Relaxed structures: Fm-3m AgCl(110) on Ia-3 Dy2O3(110)

4 cells of AgCl(110) on 1 of Dy2O3(110), with [1-11] along [1-1-1]; the film is strained by −4.0% and −4.0% in the plane and +5.9% along its normal. The learned potential PET-MAD placed the film on the substrate, for up to three pairs of terminations. DFT then relaxed up to 6 Å on each side of the interface, with the rest of the substrate held and the rest of the film rigid, and the same atoms of each slab alone.

The interface (48 Ag, 48 Cl, 40 Dy and 60 O atoms), relaxed in r2SCAN+rVV10:
196
Lattice="9.1537 0 0 -3.0512 8.6302 0 0 0 56" pbc="T T F"
O 0.855 4.252 6.838
O 3.824 2.335 6.9
Dy 4.31 0.214 7.025
O 6.643 5.915 7.056
O 2.444 6.97 7.097
Dy 1.538 2.22 7.205
Dy 4.603 6.518 7.235
O 2.265 0.017 7.447
O -0.663 1.954 7.408
Dy -1.241 4.162 7.383
Dy 1.72 5.336 8.55
O 5.243 0.812 8.849
O 4.033 5.219 8.827
O 5.244 7.819 8.788
Dy 4.401 2.991 8.94
Dy -1.712 7.254 8.863
O 2.08 3.1 9.124
O 6.592 3.377 9.085
O -0.466 5.39 9.085
Dy 7.465 1.255 9.19
O -0.734 8.53 10.5
O 2.052 6.427 10.575
Dy 4.372 6.618 10.62
O -0.462 2.306 10.765
Dy -1.512 4.323 10.839
Dy 4.572 0 10.852
O 6.577 6.33 10.903
Dy 1.731 2.022 11.068
O 4.048 2.21 11.068
O 6.841 0.073 11.163
O 6.577 3.229 12.54
Dy -1.329 7.412 12.464
O -0.475 5.248 12.629
O 4.048 5.572 12.551
Dy 7.825 1.357 12.705
Dy 1.722 5.672 12.705
O 2.054 3.459 12.782
O 0.852 0.805 12.87
Dy 4.38 3.375 12.946
O 0.852 7.831 12.86
Dy 7.432 4.454 14.333
O -2.324 6.708 14.342
O 3.904 8.624 14.254
O 3.779 1.839 14.485
Dy 1.526 2.158 14.574
Dy 4.577 6.473 14.574
O -0.727 2.476 14.662
O 2.324 6.237 14.805
Dy 1.722 8.491 14.814
O 5.25 4.321 14.893
Dy 7.825 0.94 16.201
O 2.199 3.51 16.277
O -0.852 5.114 16.288
O 0.997 0.856 16.366
Dy 4.38 2.958 16.442
Dy -1.722 7.273 16.442
O 0.475 7.698 16.519
O 5.628 1.086 16.607
O 5.106 7.374 16.597
Dy 1.329 5.533 16.683
O 5.375 4.233 17.991
O 8.157 2.112 18.079
Dy 1.329 2.297 18.07
O 2.577 6.612 18.222
Dy 4.577 0 18.311
Dy -1.526 4.315 18.311
O 3.526 2.018 18.399
O -2.054 6.518 18.542
O 0.727 4.397 18.63
Dy 4.774 6.334 18.552
O 1.002 1.253 20.025
Dy 4.776 3.099 19.955
O 0.473 7.55 20.025
O 5.628 0.925 20.118
Dy 7.826 1.36 20.169
Dy 1.727 5.67 20.184
O 5.104 7.781 20.236
O 6.962 3.521 20.329
O 3.897 5.123 20.332
Dy -1.737 7.693 20.398
Dy 4.38 0.117 21.824
O 3.788 2.356 21.83
O 0.885 4.294 21.753
O 6.812 6.177 21.946
Dy 1.534 2.155 22.066
Dy 4.547 6.479 22.075
O 2.303 6.781 22.145
O 8.434 1.904 22.274
Dy -1.338 4.192 22.307
O -0.854 8.619 22.396
O 3.993 5.055 23.646
Dy 1.709 5.2 23.668
O 5.286 7.848 23.735
O 5.262 0.767 23.81
O 6.561 3.283 23.836
Dy -1.735 7.287 23.819
Dy 4.363 2.938 23.932
Dy 7.371 1.186 24.041
O 2.056 3.023 24.048
O -0.477 5.524 23.981
Ag 4.737 6.169 25.471
Ag 7.466 4.455 25.696
Ag 1.825 8.614 25.848
Cl -0.895 8.445 26.099
Ag 1.64 2.759 26.171
Cl 1.933 5.917 26.312
Cl 8.197 1.658 26.484
Cl 4.716 3.292 26.63
Cl 5.111 6.885 27.817
Cl -1.24 4.76 28.18
Ag 0.189 6.88 28.292
Cl 4.974 0.204 28.425
Ag 0.596 0.256 28.363
Ag 6.501 2.44 28.486
Ag 3.429 4.855 28.468
Cl 1.834 2.576 28.665
Ag 6.222 5.807 30.205
Ag 3.608 7.586 30.2
Cl 7.944 1.231 30.398
Ag 0.098 3.6 30.409
Cl 4.956 3.578 30.436
Cl 1.826 5.7 30.423
Ag 3.457 1.325 30.465
Cl -1.234 7.763 30.475
Ag 0.308 0.252 32.481
Cl 4.885 0.252 32.481
Cl 1.834 2.41 32.481
Ag 6.411 2.41 32.481
Cl -1.218 4.567 32.481
Ag 3.359 4.567 32.481
Ag 0.308 6.725 32.481
Cl 4.885 6.725 32.481
Ag 3.359 1.331 34.541
Cl 7.936 1.331 34.541
Ag 0.308 3.489 34.541
Cl 4.885 3.489 34.541
Cl 1.834 5.646 34.541
Ag 6.411 5.646 34.541
Cl -1.217 7.804 34.541
Ag 3.359 7.804 34.541
Ag 0.308 0.252 36.6
Cl 4.885 0.252 36.6
Cl 1.834 2.41 36.6
Ag 6.411 2.41 36.6
Cl -1.218 4.567 36.6
Ag 3.359 4.567 36.6
Ag 0.308 6.725 36.6
Cl 4.885 6.725 36.6
Ag 3.359 1.331 38.66
Cl 7.936 1.331 38.66
Ag 0.308 3.489 38.66
Cl 4.885 3.489 38.66
Cl 1.834 5.646 38.66
Ag 6.411 5.646 38.66
Cl -1.217 7.804 38.66
Ag 3.359 7.804 38.66
Ag 0.308 0.252 40.72
Cl 4.885 0.252 40.72
Cl 1.834 2.41 40.72
Ag 6.411 2.41 40.72
Cl -1.218 4.567 40.72
Ag 3.359 4.567 40.72
Ag 0.308 6.725 40.72
Cl 4.885 6.725 40.72
Ag 3.359 1.331 42.779
Cl 7.936 1.331 42.779
Ag 0.308 3.489 42.779
Cl 4.885 3.489 42.779
Cl 1.834 5.646 42.779
Ag 6.411 5.646 42.779
Cl -1.217 7.804 42.779
Ag 3.359 7.804 42.779
Ag 0.305 0.247 44.798
Ag 6.408 2.405 44.798
Ag 3.357 4.563 44.798
Ag 0.306 6.72 44.798
Cl 4.89 0.249 44.888
Cl 1.838 2.407 44.888
Cl -1.213 4.564 44.888
Cl 4.89 6.722 44.888
Cl 7.941 1.339 46.851
Cl 4.89 3.497 46.851
Cl 1.839 5.654 46.851
Cl -1.213 7.812 46.851
Ag 3.375 1.332 47.087
Ag 0.324 3.49 47.087
Ag 6.426 5.647 47.087
Ag 3.375 7.805 47.087
Ag 0.304 0.248 48.818
Ag 6.406 2.406 48.818
Ag 3.355 4.563 48.818
Ag 0.304 6.721 48.818
Cl 4.891 0.247 49.122
Cl 1.84 2.405 49.122
Cl -1.211 4.562 49.122
Cl 4.891 6.72 49.122

The strained slab of Fm-3m AgCl(110) alone (48 Ag and 48 Cl atoms), relaxed in r2SCAN+rVV10:
96
Lattice="9.1537 0 0 -3.0512 8.6302 0 0 0 38.4" pbc="T T F"
Cl 1.744 1.469 7.073
Cl 7.572 2.429 8.025
Cl 3.793 4.155 8.322
Cl 0.746 6.302 8.281
Ag 0.743 3.7 8.476
Ag 3.421 1.189 8.777
Ag 0.473 0.53 8.999
Ag 2.948 6.85 9.294
Ag 5.979 4.225 9.401
Cl 5.324 7.269 9.997
Ag -0.45 7.348 10.257
Ag 7.442 1.874 10.412
Cl 4.988 0.552 10.513
Cl 1.581 2.376 10.823
Ag 3.387 4.454 10.802
Cl -1.246 4.753 10.86
Ag 6.026 5.956 12.411
Cl 1.914 5.749 12.502
Ag 3.505 7.669 12.46
Ag 3.414 1.345 12.683
Cl 4.926 3.552 12.72
Cl -1.186 7.82 12.655
Cl 7.854 1.195 12.759
Ag 0.238 3.548 12.79
Ag 0.314 0.257 14.743
Cl 4.891 0.257 14.743
Cl 1.84 2.415 14.743
Ag 6.417 2.415 14.743
Cl -1.211 4.572 14.743
Ag 3.365 4.572 14.743
Ag 0.314 6.73 14.743
Cl 4.891 6.73 14.743
Ag 3.365 1.336 16.802
Cl 7.942 1.336 16.802
Ag 0.314 3.493 16.802
Cl 4.891 3.493 16.802
Cl 1.84 5.651 16.802
Ag 6.417 5.651 16.802
Cl -1.211 7.808 16.802
Ag 3.365 7.808 16.802
Ag 0.314 0.257 18.862
Cl 4.891 0.257 18.862
Cl 1.84 2.415 18.862
Ag 6.417 2.415 18.862
Cl -1.211 4.572 18.862
Ag 3.365 4.572 18.862
Ag 0.314 6.73 18.862
Cl 4.891 6.73 18.862
Ag 3.365 1.336 20.922
Cl 7.942 1.336 20.922
Ag 0.314 3.493 20.922
Cl 4.891 3.493 20.922
Cl 1.84 5.651 20.922
Ag 6.417 5.651 20.922
Cl -1.211 7.808 20.922
Ag 3.365 7.808 20.922
Ag 0.314 0.257 22.981
Cl 4.891 0.257 22.981
Cl 1.84 2.415 22.981
Ag 6.417 2.415 22.981
Cl -1.211 4.572 22.981
Ag 3.365 4.572 22.981
Ag 0.314 6.73 22.981
Cl 4.891 6.73 22.981
Ag 3.365 1.336 25.041
Cl 7.942 1.336 25.041
Ag 0.314 3.493 25.041
Cl 4.891 3.493 25.041
Cl 1.84 5.651 25.041
Ag 6.417 5.651 25.041
Cl -1.211 7.808 25.041
Ag 3.365 7.808 25.041
Ag 0.312 0.252 27.06
Cl 4.896 0.254 27.149
Cl 1.845 2.411 27.149
Ag 6.414 2.41 27.06
Cl -1.207 4.569 27.149
Ag 3.363 4.567 27.06
Ag 0.312 6.725 27.06
Cl 4.896 6.726 27.149
Cl 7.947 1.344 29.112
Cl 4.896 3.502 29.112
Cl 1.845 5.659 29.112
Cl -1.207 7.817 29.112
Ag 3.381 1.337 29.348
Ag 0.33 3.495 29.348
Ag 6.432 5.652 29.348
Ag 3.381 7.81 29.348
Ag 0.31 0.253 31.079
Ag 6.413 2.41 31.079
Ag 3.361 4.568 31.079
Ag 0.31 6.726 31.079
Cl 4.897 0.252 31.384
Cl 1.846 2.41 31.384
Cl -1.205 4.567 31.384
Cl 4.897 6.725 31.384

The interface (48 Ag, 48 Cl, 40 Dy and 60 O atoms), relaxed in r2SCAN+rVV10:
196
Lattice="9.1537 0 0 -3.0512 8.6302 0 0 0 56" pbc="T T F"
O 5.145 0.819 6.89
Dy 1.732 5.115 6.934
O 5.414 7.994 6.901
O 3.921 5.131 6.973
Dy 4.372 2.923 7.136
O -0.434 5.513 7.099
O 2.042 3.065 7.223
Dy -1.75 7.255 7.152
Dy 7.298 1.181 7.312
O 6.482 3.267 7.287
Dy 4.388 6.594 8.516
O -0.758 8.537 8.521
O 2.034 6.392 8.647
O -0.49 2.267 8.805
Dy -1.495 4.277 8.771
Dy 1.499 8.612 8.837
O 6.594 6.322 8.924
Dy 1.683 2.012 9.123
O 6.784 0.093 9.172
O 4.015 2.174 9.162
Dy -1.329 7.393 10.537
O 6.587 3.245 10.586
O 4.064 5.603 10.563
Dy 7.806 1.363 10.749
O -0.474 5.253 10.669
O 2.048 3.466 10.834
Dy 1.725 5.671 10.765
O 0.847 0.788 10.924
O 0.833 7.826 10.908
Dy 4.392 3.39 10.987
O 3.904 8.624 12.299
Dy 7.432 4.454 12.378
O -2.324 6.708 12.388
O 3.779 1.839 12.531
Dy 1.526 2.158 12.619
Dy 4.577 6.473 12.619
O -0.727 2.476 12.708
O 5.25 4.321 12.939
O 2.324 6.237 12.85
Dy 1.722 8.491 12.86
Dy 7.825 0.94 14.247
O 2.199 3.51 14.323
O -0.852 5.114 14.333
O 0.997 0.856 14.411
Dy 4.38 2.958 14.488
Dy -1.722 7.273 14.488
O 5.106 7.374 14.642
O 0.475 7.698 14.564
O 5.628 1.086 14.653
Dy 1.329 5.533 14.728
O 5.375 4.233 16.036
O 8.157 2.112 16.125
Dy 1.329 2.297 16.115
O 2.577 6.612 16.268
Dy 4.577 0 16.356
O 3.526 2.018 16.445
Dy -1.526 4.315 16.356
Dy 4.774 6.334 16.597
O -2.054 6.518 16.587
O 0.727 4.397 16.676
Dy 4.774 3.097 17.984
O 5.628 0.932 18.148
O 0.997 1.256 18.07
O 0.475 7.545 18.06
Dy 7.825 1.357 18.225
Dy 1.722 5.672 18.225
O 5.106 7.774 18.301
O 6.955 3.516 18.379
O 3.904 5.12 18.39
Dy -1.722 7.691 18.465
O 0.85 4.313 19.778
Dy 4.372 0.146 19.859
O 3.779 2.394 19.856
O 6.831 6.154 20.018
Dy 1.526 2.152 20.089
Dy 4.576 6.479 20.101
O 2.323 6.795 20.181
O 8.421 1.92 20.313
Dy -1.315 4.169 20.317
O 2.19 0.002 20.42
Dy 1.74 5.27 21.734
O 5.235 0.815 21.819
O 5.232 7.804 21.838
O 4.031 5.2 21.894
Dy 4.395 2.99 21.964
Dy -1.737 7.25 22.008
O 2.091 3.069 22.09
O 6.604 3.394 22.067
O -0.463 5.383 22.134
Dy 7.461 1.213 22.247
O -0.759 8.589 23.5
O -0.37 2.35 23.57
O 2.011 6.469 23.594
Dy 4.368 6.642 23.61
Dy -1.456 4.271 23.72
Dy 4.571 0.029 23.8
O 6.498 6.132 23.787
Dy 1.749 1.991 23.948
O 4.013 2.245 23.998
O 6.791 0.083 24.093
Ag -1.614 7.311 25.407
Ag 1.447 5.608 25.585
Ag 4.725 3.018 25.947
Ag 7.174 0.748 26.071
Cl 4.114 6.003 26.265
Cl 1.491 3.021 26.352
Cl 7.155 4.067 26.357
Cl 1.016 8.619 26.463
Cl -2.199 7.927 27.723
Cl 0.865 5.69 28.238
Ag 2.802 7.524 28.245
Ag 2.658 1.192 28.39
Ag -0.322 3.318 28.4
Ag 5.899 5.545 28.369
Cl 7.239 1.19 28.451
Cl 4.23 3.348 28.529
Ag -0.84 6.924 29.963
Ag 2.467 4.575 30.244
Cl 4.251 6.575 30.334
Ag 8.88 0.021 30.36
Cl 1.162 2.214 30.38
Cl 7.322 4.487 30.408
Cl 1.135 8.626 30.378
Ag 5.703 2.252 30.467
Ag 2.686 1.171 32.428
Cl 7.263 1.171 32.428
Ag -0.365 3.328 32.428
Cl 4.212 3.328 32.428
Cl 1.16 5.486 32.428
Ag 5.737 5.486 32.428
Cl -1.891 7.643 32.428
Ag 2.686 7.643 32.428
Cl 4.212 0.092 34.488
Ag 8.788 0.092 34.488
Cl 1.16 2.249 34.488
Ag 5.737 2.249 34.488
Ag 2.686 4.407 34.488
Cl 7.263 4.407 34.488
Ag -0.365 6.564 34.488
Cl 4.212 6.564 34.488
Ag 2.686 1.171 36.547
Cl 7.263 1.171 36.547
Ag -0.365 3.328 36.547
Cl 4.212 3.328 36.547
Cl 1.16 5.486 36.547
Ag 5.737 5.486 36.547
Cl -1.891 7.643 36.547
Ag 2.686 7.643 36.547
Cl 4.212 0.092 38.607
Ag 8.788 0.092 38.607
Cl 1.16 2.249 38.607
Ag 5.737 2.249 38.607
Ag 2.686 4.407 38.607
Cl 7.263 4.407 38.607
Ag -0.365 6.564 38.607
Cl 4.212 6.564 38.607
Ag 2.686 1.171 40.667
Cl 7.263 1.171 40.667
Ag -0.365 3.328 40.667
Cl 4.212 3.328 40.667
Cl 1.16 5.486 40.667
Ag 5.737 5.486 40.667
Cl -1.891 7.643 40.667
Ag 2.686 7.643 40.667
Cl 4.212 0.092 42.726
Ag 8.788 0.092 42.726
Cl 1.16 2.249 42.726
Ag 5.737 2.249 42.726
Ag 2.686 4.407 42.726
Cl 7.263 4.407 42.726
Ag -0.365 6.564 42.726
Cl 4.212 6.564 42.726
Ag 2.683 1.166 44.745
Ag -0.368 3.323 44.745
Ag 5.735 5.481 44.745
Ag 2.683 7.638 44.745
Cl 7.268 1.167 44.835
Cl 4.216 3.325 44.835
Cl 1.165 5.482 44.835
Cl -1.886 7.64 44.835
Cl 4.216 0.1 46.798
Cl 1.165 2.258 46.798
Cl 7.268 4.415 46.798
Cl 4.216 6.573 46.798
Ag 8.804 0.093 47.034
Ag 5.753 2.251 47.034
Ag 2.702 4.408 47.034
Ag -0.35 6.566 47.034
Ag 2.682 1.166 48.765
Ag -0.369 3.324 48.765
Ag 5.733 5.481 48.765
Ag 2.682 7.639 48.765
Cl 7.269 1.166 49.069
Cl 4.218 3.323 49.069
Cl 1.167 5.481 49.069
Cl -1.885 7.638 49.069
